Relaxed crystal structures

NdMn6Sn6 (Immm), relaxed in r2SCAN:
{"group": "Immm", "cell": {"a": 5.749, "b": 29.8, "c": 9.18}, "sites": [["Nd", "2a", 0, 0, 0], ["Nd", "4h", 0, 0.3313, 0.5], ["Mn", "4j", 0.5, 0, 0.2463], ["Mn", "8l", 0, 0.1667, 0.2494], ["Mn", "16o", 0.2499, 0.0835, 0.2467], ["Mn", "8k", 0.25, 0.25, 0.25], ["Sn", "4i", 0, 0, 0.3387], ["Sn", "8l", 0, 0.3335, 0.1607], ["Sn", "4g", 0, 0.1123, 0], ["Sn", "4g", 0, 0.2234, 0], ["Sn", "4g", 0, 0.4447, 0], ["Sn", "4h", 0, 0.1094, 0.5], ["Sn", "4h", 0, 0.2199, 0.5], ["Sn", "4h", 0, 0.444, 0.5]]}

Mn6CoB6 (Cmmm), relaxed in r2SCAN:
{"group": "Cmmm", "cell": {"a": 2.941, "b": 25.781, "c": 2.974}, "sites": [["Co", "2a", 0, 0, 0], ["Mn", "4j", 0, 0.4442, 0.5], ["Mn", "4j", 0, 0.1445, 0.5], ["Mn", "4i", 0, 0.293, 0], ["B", "4i", 0, 0.0831, 0], ["B", "4i", 0, 0.378, 0], ["B", "4j", 0, 0.2298, 0.5]]}

Mn10Fe10B19 (P1), relaxed in r2SCAN:
{"group": "P1", "cell": {"a": 6.823, "b": 7.148, "c": 7.419, "alpha": 89.35, "beta": 74.9, "gamma": 69.99}, "sites": [["Mn", "1a", 0.0064, 0.0402, 0.1696], ["Mn", "1a", 0.812, 0.4418, 0.3674], ["Mn", "1a", 0.6113, 0.8423, 0.565], ["Mn", "1a", 0.4134, 0.2402, 0.7671], ["Mn", "1a", 0.2126, 0.6413, 0.9673], ["Mn", "1a", 0.2099, 0.8902, 0.4684], ["Mn", "1a", 0.0098, 0.2912, 0.6703], ["Mn", "1a", 0.8123, 0.6907, 0.8682], ["Mn", "1a", 0.6132, 0.0866, 0.076], ["Mn", "1a", 0.4123, 0.4889, 0.2691], ["Fe", "1a", 1.0001, 0.9593, 0.8293], ["Fe", "1a", 0.8004, 0.3603, 0.0305], ["Fe", "1a", 0.601, 0.7584, 0.2264], ["Fe", "1a", 0.398, 0.1632, 0.4294], ["Fe", "1a", 0.1999, 0.5601, 0.6296], ["Fe", "1a", 0.8038, 0.1153, 0.5282], ["Fe", "1a", 0.6026, 0.5119, 0.7263], ["Fe", "1a", 0.4028, 0.9118, 0.9263], ["Fe", "1a", 0.203, 0.3107, 0.1265], ["Fe", "1a", 1.0075, 0.7084, 0.3245], ["B", "1a", 0.5315, 0.3667, 0.5082], ["B", "1a", 0.3297, 0.7708, 0.7077], ["B", "1a", 0.1301, 0.17, 0.9094], ["B", "1a", 0.9288, 0.5731, 0.1113], ["B", "1a", 0.2801, 0.0309, 0.6887], ["B", "1a", 0.0812, 0.4303, 0.8902], ["B", "1a", 0.8796, 0.8317, 0.0915], ["B", "1a", 0.6819, 0.227, 0.29], ["B", "1a", 0.4811, 0.6296, 0.488], ["B", "1a", 0.921, 0.8205, 0.6094], ["B", "1a", 0.723, 0.2164, 0.8168], ["B", "1a", 0.5247, 0.6174, 0.0154], ["B", "1a", 0.3271, 0.0164, 0.2165], ["B", "1a", 0.1247, 0.4171, 0.4144], ["B", "1a", 0.0901, 0.1845, 0.3801], ["B", "1a", 0.8903, 0.5853, 0.5788], ["B", "1a", 0.6894, 0.9855, 0.7808], ["B", "1a", 0.4903, 0.3835, 0.9806], ["B", "1a", 0.2906, 0.7848, 0.1799]]}

Mn13Fe4Co3B19 (P1), relaxed in r2SCAN:
{"group": "P1", "cell": {"a": 6.784, "b": 7.139, "c": 7.414, "alpha": 89.51, "beta": 75.07, "gamma": 70.03}, "sites": [["Co", "1a", 0.0064, 0.0402, 0.1696], ["Mn", "1a", 0.8088, 0.4406, 0.3733], ["Co", "1a", 0.6065, 0.8359, 0.5826], ["Mn", "1a", 0.4113, 0.2364, 0.77], ["Mn", "1a", 0.2055, 0.6444, 0.9781], ["Mn", "1a", 0.2031, 0.8897, 0.4753], ["Mn", "1a", 0.0059, 0.2876, 0.6756], ["Mn", "1a", 0.8045, 0.6921, 0.8793], ["Co", "1a", 0.614, 0.0857, 0.0833], ["Mn", "1a", 0.4092, 0.4846, 0.277], ["Mn", "1a", 0.9943, 0.9593, 0.8353], ["Mn", "1a", 0.7961, 0.3578, 0.0373], ["Fe", "1a", 0.5965, 0.7597, 0.2387], ["Fe", "1a", 0.3977, 0.1579, 0.4357], ["Mn", "1a", 0.1946, 0.5605, 0.635], ["Fe", "1a", 0.7975, 0.1114, 0.5324], ["Mn", "1a", 0.5963, 0.5081, 0.7355], ["Mn", "1a", 0.3987, 0.9112, 0.9347], ["Mn", "1a", 0.1994, 0.3114, 0.1328], ["Fe", "1a", -0.0014, 0.7098, 0.332], ["B", "1a", 0.5292, 0.3654, 0.5149], ["B", "1a", 0.3256, 0.7683, 0.7172], ["B", "1a", 0.1281, 0.17, 0.9152], ["B", "1a", 0.9252, 0.5728, 0.1182], ["B", "1a", 0.278, 0.0284, 0.6947], ["B", "1a", 0.0781, 0.4316, 0.8948], ["B", "1a", 0.8737, 0.8355, 0.1023], ["B", "1a", 0.6827, 0.2197, 0.2954], ["B", "1a", 0.4783, 0.6279, 0.4966], ["B", "1a", 0.9157, 0.8174, 0.6179], ["B", "1a", 0.7186, 0.2149, 0.8231], ["B", "1a", 0.5193, 0.6165, 0.0235], ["B", "1a", 0.326, 0.0171, 0.2219], ["B", "1a", 0.1202, 0.4155, 0.4219], ["B", "1a", 0.0847, 0.1824, 0.3853], ["B", "1a", 0.8839, 0.5828, 0.5884], ["B", "1a", 0.6843, 0.9833, 0.7878], ["B", "1a", 0.4833, 0.3834, 0.9882], ["B", "1a", 0.2843, 0.7844, 0.1888]]}

Mn11Fe8CoB19 (P1), relaxed in r2SCAN:
{"group": "P1", "cell": {"a": 6.793, "b": 7.142, "c": 7.403, "alpha": 89.36, "beta": 75.02, "gamma": 70.01}, "sites": [["Co", "1a", 0.0064, 0.0402, 0.1696], ["Mn", "1a", 0.8085, 0.4391, 0.3658], ["Mn", "1a", 0.6046, 0.8423, 0.5661], ["Mn", "1a", 0.4074, 0.2389, 0.7659], ["Mn", "1a", 0.2045, 0.6449, 0.9695], ["Mn", "1a", 0.2017, 0.8904, 0.469], ["Mn", "1a", 0.0047, 0.2883, 0.6707], ["Mn", "1a", 0.8058, 0.6913, 0.8708], ["Mn", "1a", 0.6091, 0.0875, 0.0761], ["Mn", "1a", 0.4067, 0.4873, 0.2688], ["Fe", "1a", 0.9925, 0.9594, 0.8306], ["Fe", "1a", 0.7939, 0.3603, 0.0304], ["Fe", "1a", 0.5953, 0.7598, 0.2273], ["Fe", "1a", 0.3954, 0.1611, 0.4275], ["Mn", "1a", 0.1941, 0.5597, 0.629], ["Fe", "1a", 0.798, 0.1119, 0.5291], ["Mn", "1a", 0.5968, 0.5111, 0.7272], ["Fe", "1a", 0.3986, 0.912, 0.9269], ["Fe", "1a", 0.198, 0.3117, 0.1268], ["Fe", "1a", 1.0005, 0.7077, 0.3261], ["B", "1a", 0.5271, 0.3658, 0.508], ["B", "1a", 0.324, 0.7692, 0.7091], ["B", "1a", 0.1235, 0.1685, 0.9132], ["B", "1a", 0.923, 0.5746, 0.1119], ["B", "1a", 0.274, 0.0305, 0.6904], ["B", "1a", 0.0771, 0.4301, 0.8896], ["B", "1a", 0.8756, 0.8351, 0.0955], ["B", "1a", 0.6826, 0.2223, 0.2895], ["B", "1a", 0.4757, 0.6287, 0.4887], ["B", "1a", 0.9163, 0.8181, 0.6113], ["B", "1a", 0.7164, 0.2169, 0.8168], ["B", "1a", 0.5184, 0.6179, 0.0153], ["B", "1a", 0.3218, 0.0169, 0.2148], ["B", "1a", 0.1194, 0.4153, 0.4164], ["B", "1a", 0.0842, 0.1834, 0.379], ["B", "1a", 0.8836, 0.5832, 0.5815], ["B", "1a", 0.683, 0.9846, 0.7815], ["B", "1a", 0.4828, 0.3848, 0.9799], ["B", "1a", 0.2828, 0.7859, 0.1806]]}
